Relaxed structures from a DFT study of CH3CCH2 adsorbed on Si-terminated C49-TiSi2(021) (axes a < c < b)

They can include metastable forms and reference structures, such as a clean host or a free molecule. Learned potentials proposed many of the starting structures, and made any amorphous part.

A slab (C3H5Si60Ti30), relaxed in rev-vdW-DF2 with the first 50 atoms held:
98
Lattice="11.7086 0 0 -1.6479 11.592 0 0 0 25" pbc="T T F"
Si 1.822 2.099 6
Si 10.859 4.418 6
Si 8.188 6.736 6
Si 5.517 9.055 6
Si 2.845 11.373 6
Si 8.806 2.053 6.371
Si 6.135 4.371 6.371
Si 3.464 6.689 6.371
Si 0.793 9.008 6.371
Si 9.83 11.326 6.371
Ti 7.108 0.096 7.026
Ti 4.437 2.414 7.026
Ti 1.766 4.732 7.026
Ti -0.906 7.051 7.026
Ti 8.132 9.369 7.026
Ti 11.299 2.226 7.299
Ti 8.627 4.544 7.299
Ti 5.956 6.863 7.299
Ti 3.285 9.181 7.299
Ti 0.614 11.499 7.299
Si 9.6 0.269 7.954
Si 6.929 2.587 7.954
Si 4.258 4.906 7.954
Si 1.586 7.224 7.954
Si -1.085 9.543 7.954
Si 4.876 0.222 8.325
Si 2.205 2.541 8.325
Si -0.466 4.859 8.325
Si 8.571 7.177 8.325
Si 5.9 9.496 8.325
Si 0.732 0.844 9.162
Si 9.77 3.162 9.162
Si 7.098 5.481 9.162
Si 4.427 7.799 9.162
Si 1.756 10.117 9.162
Si 7.717 0.797 9.533
Si 5.045 3.115 9.533
Si 2.374 5.434 9.533
Si -0.297 7.752 9.533
Si 8.74 10.07 9.533
Ti 3.347 1.158 10.188
Ti 0.676 3.477 10.188
Ti 9.713 5.795 10.188
Ti 7.042 8.114 10.188
Ti 4.371 10.432 10.188
Ti 10.209 0.97 10.46
Ti 7.538 3.289 10.46
Ti 4.866 5.607 10.46
Ti 2.195 7.926 10.46
Ti -0.476 10.244 10.46
Si 3.171 3.658 11.13
Si 0.497 5.975 11.128
Si 9.544 8.288 11.128
Si 6.87 10.611 11.131
Si 5.849 1.346 11.162
Si 1.138 1.318 11.505
Si 10.177 3.635 11.507
Si 7.51 5.945 11.506
Si 4.84 8.273 11.503
Si 2.139 10.56 11.485
Si 8.695 1.943 12.333
Si 6.039 4.246 12.333
Si 3.366 6.576 12.315
Si 0.69 8.89 12.333
Si 9.728 11.214 12.319
Si 3.915 1.832 12.835
Si 1.242 4.155 12.784
Si 10.291 6.459 12.802
Si 7.646 8.763 12.775
Si 4.967 11.097 12.834
Ti 11.245 2.171 13.318
Ti 8.59 4.485 13.329
Ti 5.91 6.809 13.318
Ti 3.245 9.105 13.322
Ti 0.542 11.449 13.326
Ti 3.777 4.383 13.584
Ti 1.112 6.684 13.608
Ti 10.16 9 13.61
Ti 7.492 11.306 13.601
Ti 6.438 2.071 13.733
Si 2.05 2.468 14.338
Si 5.858 9.328 14.31
Si 3.045 11.564 14.299
Si -0.548 4.764 14.364
Si 8.496 7.08 14.367
Si 8.914 2.146 14.641
Si 6.26 4.547 14.633
Si 3.535 6.789 14.63
Si 9.91 11.421 14.635
Si 0.885 9.111 14.651
H 4.304 2.605 15.694
C 5.54 0.832 15.753
C 5.207 2.128 16.073
H 5.533 11.023 16.158
C 6.477 0.095 16.679
H 5.674 2.62 16.935
H 7.059 0.804 17.289
H 4.231 11.055 17.358

A slab (C3H5Si60Ti30), relaxed in rev-vdW-DF2 with the first 50 atoms held:
98
Lattice="11.7086 0 0 -1.6479 11.592 0 0 0 25" pbc="T T F"
Si 1.822 2.099 6
Si 10.859 4.418 6
Si 8.188 6.736 6
Si 5.517 9.055 6
Si 2.845 11.373 6
Si 8.806 2.053 6.371
Si 6.135 4.371 6.371
Si 3.464 6.689 6.371
Si 0.793 9.008 6.371
Si 9.83 11.326 6.371
Ti 7.108 0.096 7.026
Ti 4.437 2.414 7.026
Ti 1.766 4.732 7.026
Ti -0.906 7.051 7.026
Ti 8.132 9.369 7.026
Ti 11.299 2.226 7.299
Ti 8.627 4.544 7.299
Ti 5.956 6.863 7.299
Ti 3.285 9.181 7.299
Ti 0.614 11.499 7.299
Si 9.6 0.269 7.954
Si 6.929 2.587 7.954
Si 4.258 4.906 7.954
Si 1.586 7.224 7.954
Si -1.085 9.543 7.954
Si 4.876 0.222 8.325
Si 2.205 2.541 8.325
Si -0.466 4.859 8.325
Si 8.571 7.177 8.325
Si 5.9 9.496 8.325
Si 0.732 0.844 9.162
Si 9.77 3.162 9.162
Si 7.098 5.481 9.162
Si 4.427 7.799 9.162
Si 1.756 10.117 9.162
Si 7.717 0.797 9.533
Si 5.045 3.115 9.533
Si 2.374 5.434 9.533
Si -0.297 7.752 9.533
Si 8.74 10.07 9.533
Ti 3.347 1.158 10.188
Ti 0.676 3.477 10.188
Ti 9.713 5.795 10.188
Ti 7.042 8.114 10.188
Ti 4.371 10.432 10.188
Ti 10.209 0.97 10.46
Ti 7.538 3.289 10.46
Ti 4.866 5.607 10.46
Ti 2.195 7.926 10.46
Ti -0.476 10.244 10.46
Si 5.849 1.331 11.116
Si 3.164 3.67 11.122
Si 0.498 5.978 11.13
Si 9.539 8.291 11.134
Si 6.868 10.611 11.136
Si 1.135 1.314 11.501
Si 10.189 3.643 11.501
Si 7.506 5.953 11.53
Si 4.834 8.268 11.524
Si 2.147 10.561 11.492
Si 8.726 1.952 12.323
Si 6.028 4.253 12.314
Si 3.374 6.569 12.343
Si 0.697 8.893 12.337
Si 9.73 11.213 12.318
Si 3.903 1.839 12.716
Si 1.245 4.158 12.784
Si 10.295 6.464 12.809
Si 7.621 8.771 12.806
Si 4.964 11.111 12.828
Ti 11.247 2.172 13.312
Ti 8.614 4.48 13.334
Ti 0.55 11.456 13.331
Ti 5.899 6.79 13.39
Ti 3.247 9.145 13.379
Ti 6.462 2.083 13.611
Ti 3.783 4.316 13.606
Ti 1.118 6.682 13.61
Ti 10.161 9.002 13.606
Ti 7.491 11.321 13.605
Si 4.686 0.171 14.321
Si 2.027 2.416 14.287
Si -0.536 4.762 14.366
Si 8.511 7.102 14.38
Si 5.841 9.394 14.37
Si 8.916 2.159 14.635
Si 6.35 4.495 14.644
Si 9.906 11.419 14.635
Si 3.534 6.767 14.663
Si 0.873 9.104 14.658
H 4.149 3.084 15.421
C 5.542 1.376 15.486
C 5.243 2.832 15.55
H 5.542 3.246 16.531
H 5.109 11.436 16.453
C 6.261 0.797 16.692
H 7.037 1.488 17.063
H 5.55 0.609 17.516

A slab (C3H5Si60Ti30), relaxed in rev-vdW-DF2 with the first 50 atoms held:
98
Lattice="11.7086 0 0 -1.6479 11.592 0 0 0 25" pbc="T T F"
Si 1.822 2.099 6
Si 10.859 4.418 6
Si 8.188 6.736 6
Si 5.517 9.055 6
Si 2.845 11.373 6
Si 8.806 2.053 6.371
Si 6.135 4.371 6.371
Si 3.464 6.689 6.371
Si 0.793 9.008 6.371
Si 9.83 11.326 6.371
Ti 7.108 0.096 7.026
Ti 4.437 2.414 7.026
Ti 1.766 4.732 7.026
Ti -0.906 7.051 7.026
Ti 8.132 9.369 7.026
Ti 11.299 2.226 7.299
Ti 8.627 4.544 7.299
Ti 5.956 6.863 7.299
Ti 3.285 9.181 7.299
Ti 0.614 11.499 7.299
Si 9.6 0.269 7.954
Si 6.929 2.587 7.954
Si 4.258 4.906 7.954
Si 1.586 7.224 7.954
Si -1.085 9.543 7.954
Si 4.876 0.222 8.325
Si 2.205 2.541 8.325
Si -0.466 4.859 8.325
Si 8.571 7.177 8.325
Si 5.9 9.496 8.325
Si 0.732 0.844 9.162
Si 9.77 3.162 9.162
Si 7.098 5.481 9.162
Si 4.427 7.799 9.162
Si 1.756 10.117 9.162
Si 7.717 0.797 9.533
Si 5.045 3.115 9.533
Si 2.374 5.434 9.533
Si -0.297 7.752 9.533
Si 8.74 10.07 9.533
Ti 3.347 1.158 10.188
Ti 0.676 3.477 10.188
Ti 9.713 5.795 10.188
Ti 7.042 8.114 10.188
Ti 4.371 10.432 10.188
Ti 10.209 0.97 10.46
Ti 7.538 3.289 10.46
Ti 4.866 5.607 10.46
Ti 2.195 7.926 10.46
Ti -0.476 10.244 10.46
Si 5.843 1.338 11.132
Si 3.173 3.658 11.137
Si 9.541 8.293 11.136
Si 6.868 10.611 11.131
Si 0.504 5.976 11.151
Si 1.147 1.315 11.508
Si 10.158 3.605 11.484
Si 7.508 5.959 11.504
Si 4.845 8.282 11.509
Si 2.174 10.598 11.512
Si 8.7 1.929 12.32
Si 6.029 4.261 12.318
Si 3.379 6.583 12.311
Si 0.7 8.907 12.318
Si 9.737 11.206 12.321
Si 3.929 1.822 12.808
Si 7.617 8.787 12.799
Si 4.952 11.102 12.801
Si 1.256 4.146 12.887
Si 10.288 6.465 12.872
Ti 11.249 2.144 13.313
Ti 8.548 4.478 13.296
Ti 5.917 6.809 13.324
Ti 3.246 9.135 13.333
Ti 0.565 11.445 13.332
Ti 6.461 2.047 13.61
Ti 3.786 4.368 13.614
Ti 1.154 6.72 13.577
Ti 10.155 8.997 13.62
Ti 7.484 11.323 13.61
Si 11.032 4.632 14.307
Si 4.805 0.124 14.362
Si 2.14 2.407 14.371
Si 8.443 7.105 14.364
Si 5.814 9.41 14.361
Si 8.901 2.162 14.63
Si 6.22 4.464 14.631
Si 3.582 6.795 14.617
Si 0.879 9.119 14.631
Si 9.911 11.419 14.636
C -0.51 4.992 16.168
H 1.129 6.401 16.34
H 9.136 4.541 16.536
H 1.607 4.708 16.528
C 0.802 5.426 16.755
C 10.101 4.864 16.933
H 0.73 5.547 17.847
H 10.135 5.086 18.005

A slab (C3H5Si60Ti30), relaxed in rev-vdW-DF2 with the first 50 atoms held:
98
Lattice="11.7086 0 0 -1.6479 11.592 0 0 0 25" pbc="T T F"
Si 1.822 2.099 6
Si 10.859 4.418 6
Si 8.188 6.736 6
Si 5.517 9.055 6
Si 2.845 11.373 6
Si 8.806 2.053 6.371
Si 6.135 4.371 6.371
Si 3.464 6.689 6.371
Si 0.793 9.008 6.371
Si 9.83 11.326 6.371
Ti 7.108 0.096 7.026
Ti 4.437 2.414 7.026
Ti 1.766 4.732 7.026
Ti -0.906 7.051 7.026
Ti 8.132 9.369 7.026
Ti 11.299 2.226 7.299
Ti 8.627 4.544 7.299
Ti 5.956 6.863 7.299
Ti 3.285 9.181 7.299
Ti 0.614 11.499 7.299
Si 9.6 0.269 7.954
Si 6.929 2.587 7.954
Si 4.258 4.906 7.954
Si 1.586 7.224 7.954
Si -1.085 9.543 7.954
Si 4.876 0.222 8.325
Si 2.205 2.541 8.325
Si -0.466 4.859 8.325
Si 8.571 7.177 8.325
Si 5.9 9.496 8.325
Si 0.732 0.844 9.162
Si 9.77 3.162 9.162
Si 7.098 5.481 9.162
Si 4.427 7.799 9.162
Si 1.756 10.117 9.162
Si 7.717 0.797 9.533
Si 5.045 3.115 9.533
Si 2.374 5.434 9.533
Si -0.297 7.752 9.533
Si 8.74 10.07 9.533
Ti 3.347 1.158 10.188
Ti 0.676 3.477 10.188
Ti 9.713 5.795 10.188
Ti 7.042 8.114 10.188
Ti 4.371 10.432 10.188
Ti 10.209 0.97 10.46
Ti 7.538 3.289 10.46
Ti 4.866 5.607 10.46
Ti 2.195 7.926 10.46
Ti -0.476 10.244 10.46
Si 5.873 1.325 11.127
Si 3.165 3.682 11.118
Si 0.502 5.972 11.144
Si 9.539 8.29 11.138
Si 6.86 10.614 11.147
Si 1.099 1.294 11.475
Si 10.184 3.623 11.512
Si 7.52 5.962 11.506
Si 4.829 8.271 11.509
Si 2.154 10.546 11.479
Si 8.686 1.951 12.338
Si 6.063 4.273 12.341
Si 3.372 6.561 12.33
Si 0.69 8.87 12.323
Si 9.703 11.203 12.322
Si 3.938 1.82 12.614
Si 10.296 6.457 12.829
Si 7.62 8.788 12.811
Si 1.286 4.142 12.882
Si 4.919 11.124 12.897
Ti 0.535 11.415 13.236
Ti 8.601 4.485 13.325
Ti 5.911 6.824 13.32
Ti 11.267 2.17 13.365
Ti 3.241 9.116 13.363
Ti 3.845 4.334 13.612
Ti 1.128 6.678 13.622
Ti 10.158 9.006 13.616
Ti 7.469 11.333 13.62
Ti 6.37 2.085 13.694
Si 2.18 2.246 14.227
Si 4.57 0.09 14.315
Si -0.544 4.761 14.382
Si 8.479 7.091 14.371
Si 5.825 9.388 14.373
Si 8.872 2.163 14.643
Si 3.564 6.77 14.643
Si 0.878 9.119 14.641
Si 9.916 11.419 14.64
Si 6.306 4.572 14.652
C 4.827 1.614 15.405
C 3.571 2.499 15.589
H 3.897 3.576 15.73
H 6.527 0.884 16.584
H 3.071 2.296 16.558
C 5.628 1.508 16.697
H 5.949 2.506 17.048
H 5.014 1.062 17.503

A slab (C3H5Si60Ti30), relaxed in rev-vdW-DF2 with the first 50 atoms held:
98
Lattice="11.7086 0 0 -1.6479 11.592 0 0 0 25" pbc="T T F"
Si 1.822 2.099 6
Si 10.859 4.418 6
Si 8.188 6.736 6
Si 5.517 9.055 6
Si 2.845 11.373 6
Si 8.806 2.053 6.371
Si 6.135 4.371 6.371
Si 3.464 6.689 6.371
Si 0.793 9.008 6.371
Si 9.83 11.326 6.371
Ti 7.108 0.096 7.026
Ti 4.437 2.414 7.026
Ti 1.766 4.732 7.026
Ti -0.906 7.051 7.026
Ti 8.132 9.369 7.026
Ti 11.299 2.226 7.299
Ti 8.627 4.544 7.299
Ti 5.956 6.863 7.299
Ti 3.285 9.181 7.299
Ti 0.614 11.499 7.299
Si 9.6 0.269 7.954
Si 6.929 2.587 7.954
Si 4.258 4.906 7.954
Si 1.586 7.224 7.954
Si -1.085 9.543 7.954
Si 4.876 0.222 8.325
Si 2.205 2.541 8.325
Si -0.466 4.859 8.325
Si 8.571 7.177 8.325
Si 5.9 9.496 8.325
Si 0.732 0.844 9.162
Si 9.77 3.162 9.162
Si 7.098 5.481 9.162
Si 4.427 7.799 9.162
Si 1.756 10.117 9.162
Si 7.717 0.797 9.533
Si 5.045 3.115 9.533
Si 2.374 5.434 9.533
Si -0.297 7.752 9.533
Si 8.74 10.07 9.533
Ti 3.347 1.158 10.188
Ti 0.676 3.477 10.188
Ti 9.713 5.795 10.188
Ti 7.042 8.114 10.188
Ti 4.371 10.432 10.188
Ti 10.209 0.97 10.46
Ti 7.538 3.289 10.46
Ti 4.866 5.607 10.46
Ti 2.195 7.926 10.46
Ti -0.476 10.244 10.46
Si 5.835 1.336 11.142
Si 3.183 3.65 11.126
Si 0.502 5.982 11.123
Si 9.534 8.298 11.131
Si 6.863 10.609 11.137
Si 1.132 1.297 11.5
Si 10.143 3.598 11.479
Si 7.509 5.959 11.506
Si 4.843 8.286 11.513
Si 2.161 10.593 11.518
Si 8.693 1.931 12.333
Si 6.041 4.266 12.317
Si 3.377 6.59 12.317
Si 0.7 8.887 12.334
Si 9.731 11.203 12.318
Si 1.28 4.157 12.704
Si 3.961 1.84 12.813
Si 10.283 6.51 12.802
Si 7.619 8.785 12.817
Si 4.941 11.102 12.819
Ti 11.24 2.156 13.322
Ti 8.569 4.5 13.339
Ti 5.916 6.818 13.329
Ti 3.237 9.127 13.341
Ti 0.567 11.467 13.372
Ti 6.459 2.057 13.614
Ti 3.805 4.386 13.566
Ti 1.141 6.653 13.607
Ti 10.16 9.002 13.611
Ti 7.489 11.331 13.617
Si 11.035 4.621 14.185
Si 4.783 0.146 14.371
Si 1.972 2.46 14.357
Si 8.483 7.084 14.368
Si 5.814 9.405 14.363
Si 6.217 4.477 14.635
Si 3.583 6.778 14.63
Si 0.88 9.09 14.647
Si 9.927 11.41 14.63
Si 8.886 2.171 14.65
C 0.749 3.186 15.601
C 0.455 4.671 15.744
H 1.345 5.337 15.722
H 0.53 1.328 16.732
H -0.118 4.905 16.654
C 0.338 2.408 16.828
H 10.975 2.542 17.056
H 0.903 2.783 17.702
